Relaxed structures: amorphous Al61Si39 oxynitride with 5% N

A learned potential made each cell by melting and quenching, and DFT then relaxed it at 0 K.

A cell of the glass, with its volume free (Al23N3O60Si15), relaxed in r2SCAN+rVV10:
101
Lattice="10.6807 0 0 0 10.6807 0 0 0 10.6807" pbc="T T T"
Al 6.842 0.27 0.082
O 0.521 0.056 0.206
Al 7.003 3.795 0.155
Al 1.501 4.134 0.2
O 0.298 5.543 0.24
O 4.271 6.393 0.629
O 8.354 10.199 0.604
O 8.722 4.01 1.011
O 3.316 9.145 1.127
Al 1.62 9.631 1.12
O 1.092 7.987 1.154
O 5.954 4.033 1.522
Si 0.392 6.603 1.501
Al 4.877 9.907 1.559
O 1.751 3.318 1.706
Al 3.767 7.544 1.804
O 6.48 0.226 1.973
O 5.477 8.234 2.105
O 9.562 1.69 2.246
O 9.638 6.84 2.155
Al 8.2 10.384 2.371
Si 9.129 3.273 2.45
O 1.369 5.776 2.507
O 1.645 10.541 2.746
O 9.869 9.794 2.769
Al 0.057 0.58 3.002
Si 1.388 4.215 3.006
O 7.814 8.693 2.974
Si 6.129 3.697 3.065
O 4.365 10.658 3.052
O 10.411 3.888 3.246
O 7.738 3.434 3.301
Al 9.463 8.139 3.26
O 5.236 2.349 3.449
O 3.278 7.402 3.404
Si 6.43 8.009 3.422
Al 5.914 0.722 3.702
O 7.819 0.627 3.976
Al 2.938 10.586 3.973
O 6.801 6.62 4.091
O 5.376 4.556 4.229
N 2.409 4.051 4.322
Al 3.867 2.939 4.607
O 5.891 8.974 4.582
O 2.622 1.453 4.735
O 10.487 0.802 4.804
O 10.074 7.793 4.833
Al 3.168 7.517 5.064
Si 8.816 0.95 5.253
Al 5.884 5.8 5.332
O 3.412 9.356 5.312
O 5.405 0.545 5.416
O 8.84 2.551 5.532
O 10.6 5.184 5.541
O 1.743 6.709 5.725
Si 5.032 9.709 5.748
Al 1.205 1.485 5.822
Al 1.717 4.692 5.848
Si 0.105 6.836 5.864
O 4.533 6.832 5.94
Si 9.752 3.777 6.106
O 4.645 2.956 6.154
O 0.544 3.052 6.344
O 8.399 10.631 6.407
O 8.773 4.551 7.038
O 1.739 0.433 7.051
O 6.515 5.869 7.052
N 5.571 9.124 7.242
O 2.562 4.541 7.313
O 10.49 7.125 7.404
Si 5.171 2.337 7.52
Al 5.373 7.22 7.525
Al 7.416 9.698 7.51
O 6.803 2.203 7.714
O 8.081 8.12 7.799
O 4.347 0.97 7.962
Si 2.767 0.48 8.3
Al 7.639 5.094 8.252
Si 9.38 7.52 8.534
O 4.742 3.474 8.618
Si 3.521 4.546 8.561
O 4.296 6.04 8.595
O 3.128 9.676 8.842
O 7.183 0.042 8.945
Si 7.882 1.796 8.952
Al 4.869 9.543 8.994
N 9.457 1.124 9.118
O 8.942 6.047 9.207
O 2.112 1.53 9.328
O 8.178 3.66 9.3
O 5.58 7.828 9.362
O 9.955 8.587 9.559
Al 0.424 1.597 9.744
O 6.44 5.328 9.892
O 0.208 3.32 10.005
O 2.839 4.522 9.976
Si 5.162 6.373 10.015
Al 9.64 10.199 10.098
Al 9.61 4.565 10.166
O 6.986 2.001 10.435
O 5.258 10.265 10.56

A cell of the glass, with its volume free (Al23N3O58Si14), relaxed in r2SCAN+rVV10:
98
Lattice="10.4687 0 0 0 10.4687 0 0 0 10.4687" pbc="T T T"
Al 5.218 2.685 0.142
O 6.112 4.328 0.293
O 7.391 6.422 0.274
O 7.865 0.71 0.561
O 3.648 3.455 0.565
O 8.637 4.363 1.127
O 1.17 2.009 1.186
O 1.9 5.212 1.171
O 8.267 8.594 1.242
O 4.676 9.794 1.221
Al 9.858 3.003 1.317
Al 5.885 6.032 1.264
Si 9.912 8.827 1.313
Si 3.276 9.013 1.293
O 2.13 10.174 1.293
O 5.726 2.132 1.834
Si 3.223 4.499 1.77
Si 1.066 0.614 2.012
Al 7.278 1.199 2.049
O 4.292 5.73 2.023
O 5.87 7.717 2.107
O 10.123 10.324 2.057
O 0.068 7.778 2.359
Si 7.175 8.632 2.444
O 8.557 2.374 2.497
N 2.989 8.047 2.612
O 0.359 3.711 2.708
O 6.723 5.397 2.759
Al 7.857 4.048 2.854
O 6.891 10.161 2.988
N 3.3 3.562 3.179
Al 4.407 7.103 3.289
Al 4.944 2.701 3.381
Al 1.407 7.708 3.445
O 1.468 1.052 3.567
Al 1.698 2.875 3.583
O 8.827 5.2 3.882
O 7.727 8.103 3.895
Al 0.003 4.816 4.014
O 6.627 3.14 4.06
O 1.308 6.022 4.249
Al 7.322 6.291 4.303
O 4.611 1.572 4.612
O 5.58 6.831 4.607
O 0.956 8.806 4.942
Al 6.886 9.619 4.871
Al 1.325 0.082 5.137
O 0.787 3.473 5.103
O 3.32 7.224 5.128
O 5.004 9.541 5.149
O 7.358 0.754 5.308
Si 7.301 2.342 5.356
O 8.804 2.94 5.372
Si 4.327 0.474 5.714
Si 2.261 6.138 5.678
O 0.092 0.987 5.894
O 2.785 0.24 5.958
Si 10.215 2.527 5.989
O 7.742 6.155 6.025
Al 4.974 7.866 5.952
O 6.768 8.535 6.323
O 2.873 4.849 6.383
O 9.355 8.209 6.392
Si 0.467 8.229 6.506
O 6.603 2.892 6.694
O 1.121 6.751 6.652
Si 7.953 7.509 6.844
O 4.945 0.929 7.177
O 10.249 2.923 7.569
O 4.389 7.693 7.593
O 1.075 9.154 7.633
Si 5.592 2.306 7.781
Al 3.196 4.415 8.024
O 4.6 3.472 8.244
O 8.84 0.546 8.407
O 7.862 7.453 8.421
Al 10.192 1.496 8.8
Al 9.737 4.137 8.809
O 8.044 4.439 8.905
O 3.003 5.976 9.033
O 2.023 3.621 9.114
Si 3.892 7.388 9.084
O 6.316 1.899 9.213
O 1.321 0.854 9.261
O 0.098 5.547 9.264
Al 1.392 9.502 9.305
Al 7.469 0.474 9.415
O 6.267 9.551 9.447
Al 6.813 7.8 9.696
Al 1.605 5.233 9.945
N 3.13 8.765 9.87
O 3.979 1.307 9.975
O 9.925 2.786 10.011
O 5.188 7.049 10.032
Al 4.641 10.134 9.981
Al 2.383 2.142 10.127
O 0.119 8.876 10.337
Si 7.641 4.845 10.375

A cell of the glass, with its volume free (Al23N3O60Si15), relaxed in r2SCAN+rVV10:
101
Lattice="10.7064 0 0 0 10.7064 0 0 0 10.7064" pbc="T T T"
Si 0.556 2.798 0.29
O 9.948 3.701 0.441
Al 1.155 8.329 0.406
O 1.876 3.764 0.467
Si 5.951 7.354 0.46
Al 4.311 0.96 0.62
Al 10.35 5.794 0.68
O 10.257 7.621 0.734
O 8.325 10.107 0.78
O 0.519 9.909 0.861
Si 7.219 0.486 1.121
O 7.737 2.005 1.131
O 4.778 2.597 1.09
O 3.75 4.798 1.256
O 7.297 7.22 1.37
O 4.819 8.032 1.383
Al 9.606 9.153 1.444
O 0.585 1.773 1.55
O 3.247 10.635 1.602
Al 8.606 3.449 1.665
O 9.078 5.334 1.803
O 1.014 5.78 1.846
Al 1.471 0.253 1.873
O 2.156 8.169 1.914
Al 5.191 4.059 2.02
O 6.914 4.487 2.052
Si 2.284 4.69 2.099
Si 7.682 5.971 2.296
Al 3.734 8.983 2.328
O 6.286 0.138 2.405
O 1.835 3.469 3.058
O 9.441 2.865 3.207
Al 1.583 7 3.16
O 9.742 9 3.151
Al 0.515 2.39 3.34
O 2.794 5.737 3.343
O 1.232 0.671 3.555
O 4.719 4.158 3.689
O 7.757 6.471 3.771
Al 6.515 0.656 4.035
O 4.607 1.3 4.139
N 3.836 9.247 4.17
O 8.319 0.422 4.325
O 6.748 2.42 4.389
Al 8.483 2.219 4.564
O 1.729 7.708 4.738
Al 9.394 9.606 4.726
Al 5.098 2.899 4.812
Al 3.683 5.192 4.833
O 10.462 5.667 4.947
Si 4.113 10.685 4.974
Al 8.867 6.441 5.054
O 0.42 2.274 5.25
Al 1.288 0.63 5.307
O 4.218 6.762 5.305
Si 3.237 8.033 5.331
O 5.806 10.557 5.58
O 9.273 8.04 5.719
O 10.675 10.308 5.751
O 2.913 0.505 5.883
O 2.223 4.932 5.93
O 4.438 3.856 6.13
N 8.686 3.011 6.187
Si 0.708 5.396 6.216
N 7.75 5.673 6.309
O 6.56 8.26 6.492
Si 10.304 2.75 6.637
Si 6.733 9.824 6.791
O 8.247 10.325 6.78
O 3.119 8.605 6.852
Si 7.836 4.191 6.994
O 0.111 4.191 7.164
O 0.505 6.687 7.348
Si 7.003 6.898 7.302
Al 9.919 10.562 7.384
Al 3.288 4.115 7.534
Al 9.704 7.842 7.484
O 10.356 1.5 7.601
O 2.403 2.625 7.769
O 5.683 6.309 7.965
O 6.041 10.329 8.152
O 8.266 7.269 8.258
O 10.323 9.192 8.306
O 1.913 0.018 8.392
O 7.134 3.998 8.406
O 2.606 5.533 8.404
Al 2.714 9.205 8.412
Si 1.371 6.406 8.809
Si 2.082 1.518 8.867
O 4.397 3.94 9.091
Al 5.79 5.01 9.078
O 1.831 7.904 9.468
O 3.977 9.582 9.588
Si 5.558 9.739 9.557
O 0.747 1.937 9.7
O 0.312 5.776 9.793
O 6.324 8.408 9.98
O 3.256 1.683 10.079
Al 3.605 3.48 10.602
O 5.761 5.842 10.62
O 5.879 0.265 10.685

A cell of the glass, with its volume free (Al23N3O60Si15), relaxed in r2SCAN+rVV10:
101
Lattice="10.5525 0 0 0 10.5525 0 0 0 10.5525" pbc="T T T"
Al 1.894 5.926 0.028
O 2.259 3.88 0.222
O 9.494 7.069 0.15
Al 2.816 8.654 0.244
Si 4.197 0.315 0.26
Al 0.489 3.473 0.338
O 10.264 9.542 0.445
O 9.113 4.207 0.508
O 3.403 6.832 0.467
Al 7.092 7.419 0.485
Al 9.543 0.719 0.588
Si 3.778 3.432 0.613
O 6.674 3.391 0.634
O 3.794 1.829 0.897
O 4.368 9.38 1.094
O 5.838 6.653 1.393
Si 7.982 3.408 1.509
O 7.915 8.479 1.566
O 8.629 1.912 1.726
O 4.209 4.588 1.709
Si 4.348 6.234 1.709
O 1.314 5.765 1.758
O 2.112 8.998 1.901
O 0.092 0.647 2.099
Al 0.501 9.537 2.081
O 0.321 3.334 2.162
Al 3.786 9.116 2.779
Si 0.919 4.723 2.891
Al 9.992 1.969 3.003
O 7.924 4.048 2.963
O 3.841 7.066 3.046
Si 8.288 8.591 3.099
O 9.952 8.823 3.285
O 4.925 10.353 3.319
O 7.573 9.939 3.637
O 2.125 4.124 3.781
O 2.528 1.354 3.936
O 10.29 5.214 3.878
O 7.981 7.307 4.01
Si 6.097 9.997 4.331
O 3.016 8.999 4.379
Si 2.693 2.817 4.578
Al 7.732 4.494 4.597
O 1.105 7.168 4.587
Al 2.854 7.274 4.582
O 9.768 1.85 4.668
O 4.223 3.185 4.816
O 6.205 5.531 4.945
O 5.728 8.556 5.009
Al 0.059 8.662 4.998
Al 2.654 0.005 5.073
Al 6.741 7.2 5.238
Si 10.468 5.964 5.341
O 0.932 10.167 5.303
O 6.228 0.523 5.526
O 6.863 3.281 5.622
Al 5.259 4.208 5.646
O 8.834 5.18 5.789
Al 10.057 0.645 5.868
O 1.843 2.659 5.979
O 3.432 6.59 6.045
O 9.914 7.378 6.045
O 9.162 9.69 5.991
O 3.725 0.214 6.444
O 0.863 5.266 6.407
Si 5.258 0.493 6.824
N 7.329 7.301 7.045
Al 8.885 8.351 7.081
Si 7.069 2.739 7.193
O 4.341 4.548 7.194
O 8.429 1.86 7.314
Al 8.016 5.57 7.351
O 0.347 1.008 7.478
Si 1.422 2.298 7.475
Si 3.616 6.045 7.538
N 5.582 1.976 7.586
O 5.961 9.87 7.83
O 0.29 3.309 8.111
N 7.106 4.169 8.107
Al 0.629 5.06 8.094
Al 6.021 8.06 8.105
Al 4.264 3.046 8.218
O 4.653 7.016 8.318
O 2.725 2.309 8.392
O 9.433 5.703 8.403
O 2.34 5.695 8.549
Al 9.61 1.695 8.608
O 9.738 8.631 8.563
Al 6.86 10.31 9.43
O 8.458 0.549 9.656
O 6.78 8.516 9.678
O 4.661 3.854 9.781
Al 6.444 4.375 9.783
O 2.988 10.215 9.915
O 0.378 5.097 9.986
Si 10.342 8.27 9.978
Si 9.204 5.588 10.072
O 7.485 5.86 10.121
O 1.348 7.747 10.071
O 5.65 0.623 10.242
O 10.439 1.955 10.202

A cell of the glass, with its volume free (Al23N3O58Si14), relaxed in r2SCAN+rVV10:
98
Lattice="10.6226 0 0 0 10.6226 0 0 0 10.6226" pbc="T T T"
Al 3.255 6.584 0.01
Al 5.721 1.088 0.078
O 7.14 2.234 0.144
O 10.178 6.849 0.138
Si 2.631 9.456 0.119
Si 8.028 10.002 0.106
O 3.865 8.281 0.245
O 1.061 9.126 0.281
O 8.8 3.853 0.549
Al 7.028 3.981 0.544
Al 9.985 5.134 0.491
O 10.11 1.673 0.639
N 6.417 10.084 0.572
Al 10.163 8.45 0.826
O 4.619 1.971 1.059
O 6.307 7.254 1.161
Al 5.368 8.696 1.173
O 9.143 9.967 1.395
O 3.093 10.33 1.371
O 3.069 4.033 1.471
O 0.567 4.733 1.612
O 6.37 4.686 1.937
N 2.709 6.567 1.85
Al 10.154 0.724 2.055
Si 3.78 2.77 2.164
Si 2.027 5.046 2.151
Si 6.782 6.194 2.268
O 8.402 6.316 2.425
O 2.314 1.995 2.67
O 10.338 8.036 2.664
Al 2.599 0.228 2.927
O 4.726 8.466 2.93
O 0.753 10.433 3.047
Si 3.356 7.511 3.088
O 10.085 2.151 3.157
O 4.584 3.217 3.47
O 2.232 8.577 3.633
O 7.293 2.297 3.651
Al 1.074 2.798 3.741
O 6.171 6.601 3.748
Al 8.972 7.334 3.725
Si 0.657 8.904 3.694
O 1.769 4.511 3.762
O 3.809 0.228 4.06
Si 8.778 2.14 4.253
O 3.624 6.473 4.325
O 7.867 8.594 4.302
Al 6.049 8.374 4.394
Al 5.941 2.977 4.533
O 8.927 0.615 4.761
O 9.153 3.448 5.084
Al 5.194 5.79 5.137
O 10.583 8.562 5.09
Al 2.448 5.41 5.181
O 9.189 6.32 5.179
O 1.313 2.125 5.272
O 6.543 4.576 5.288
O 6.156 9.988 5.271
Al 4.68 0.387 5.481
Al 7.948 10.021 5.491
Al 8.301 4.818 5.707
O 3.862 4.682 5.915
O 5.446 7.474 5.884
N 5.183 2.082 5.99
O 1.317 6.221 6.099
Al 10.517 7.111 6.136
Al 3.938 3.172 6.822
O 3.827 10.388 6.849
Si 1.1 2.189 6.876
O 7.668 1.655 7.204
O 0.352 3.627 7.164
O 8.643 9.839 7.17
O 0.136 1.033 7.449
O 8.637 4.847 7.405
O 2.572 2.406 7.508
Si 5.796 7.546 7.506
Al 6.072 2.003 7.61
O 7.37 7.528 7.655
Al 9.07 0.894 7.876
O 5.225 6.093 7.892
O 10.186 7.487 7.86
Si 9.795 4.053 8.143
O 5.127 3.499 8.201
Al 8.705 8.411 8.206
Si 4.296 10.17 8.329
O 5.157 8.77 8.354
O 5.321 0.819 8.878
O 9.272 2.703 8.917
Si 5.339 4.941 9.027
Al 0.445 6.66 9.181
O 10.472 4.96 9.333
O 3.043 10.156 9.347
O 2.083 6.872 9.428
O 8.521 0.586 9.686
O 6.78 4.804 9.691
O 8.715 8.723 9.967
O 4.258 5.288 10.132
Si 8.855 2.237 10.434

A cell of the glass, with its volume free (Al23N3O60Si15), relaxed in r2SCAN+rVV10:
101
Lattice="10.6546 0 0 0 10.6546 0 0 0 10.6546" pbc="T T T"
O 0.526 1.206 0.132
Al 2.546 4.838 0.108
O 9.652 3.17 0.38
Al 0.811 2.953 0.739
O 3.707 3.64 0.749
O 7.876 7.177 0.765
Al 5.535 3.881 0.913
O 5.938 10.399 0.851
Al 1.534 10.601 0.938
Al 6.939 8.907 1.083
O 1.122 4.748 1.236
O 7.315 4.513 1.368
O 5.571 2.166 1.541
Al 4.178 6.948 1.473
Al 3.68 2.006 1.611
Si 8.673 3.692 1.612
O 3.206 0.125 1.738
O 5.124 5.462 1.728
O 5.698 7.833 1.65
Al 6.899 0.977 1.809
Al 6.746 6.222 1.916
O 0.417 9.518 1.883
O 8.155 9.89 1.921
O 1.761 2.235 2.076
O 8.236 2.267 2.324
O 3.075 8 2.418
O 9.575 4.628 2.555
Si 0.452 5.205 2.68
Al 9.625 9.825 2.833
O 0.52 6.783 2.872
Al 1.329 8.297 2.919
Al 3.548 9.623 3.052
O 3.806 2.574 3.405
O 7.083 6.395 3.594
O 7.01 0.701 3.683
O 9.999 0.662 3.711
Al 2.031 2.856 3.779
O 1.164 4.336 3.798
O 2.005 9.668 3.885
Al 8.538 1.643 4.007
O 4.954 9.802 3.958
O 10.383 8.951 4.332
O 7.423 8.882 4.473
Si 6.368 10.131 4.608
Si 7.471 7.278 4.842
Al 0.765 10.65 4.819
Si 4.391 2.988 4.873
O 5.856 3.564 4.919
O 1.821 1.489 4.953
O 9.02 6.899 5.202
O 3.083 3.792 5.405
N 8.531 2.454 5.574
Si 10.216 7.864 5.572
O 4.241 1.615 5.833
O 0.927 7.109 5.905
Al 7.145 3.435 6.102
O 6.311 10.611 6.112
O 6.642 7.112 6.234
O 10.277 0.686 6.317
O 0.309 3.454 6.336
O 1.866 10.201 6.321
Si 2.723 1.001 6.378
O 3.44 7.673 6.375
Si 9.827 2.39 6.646
Al 1.939 3.823 6.762
O 7.836 4.833 6.843
O 9.864 8.787 6.866
Si 2.149 6.878 6.988
Al 5.436 0.935 7.205
Al 3.042 9.165 7.191
Si 6.934 6.021 7.403
Si 9.716 10.292 7.437
O 3.82 0.079 7.49
O 2.134 2.058 7.509
O 6.144 2.65 7.456
O 2.136 5.379 7.483
O 5.538 5.314 7.838
O 8.181 10.515 7.856
O 9.588 2.235 8.245
N 1.961 8.023 8.345
O 3.902 3.468 8.442
Si 5.45 3.819 8.48
O 7.608 6.713 8.714
O 10.545 10.315 8.816
O 5.91 0.348 8.93
Al 2.797 2.379 9.163
Al 0.496 8.746 9.275
Si 7.448 10.582 9.28
O 9.876 7.699 9.725
O 4.201 8.956 9.742
Al 9.695 1.678 9.877
O 1.648 3.488 9.887
O 6.1 3.749 9.913
Si 8.311 7.527 9.883
Si 2.882 8.021 9.858
O 7.509 9.041 9.924
O 3.472 1.19 10.24
Al 4.686 10.565 10.237
O 8.157 0.928 10.329
O 1.759 9.143 10.506
N 3.13 6.565 10.635
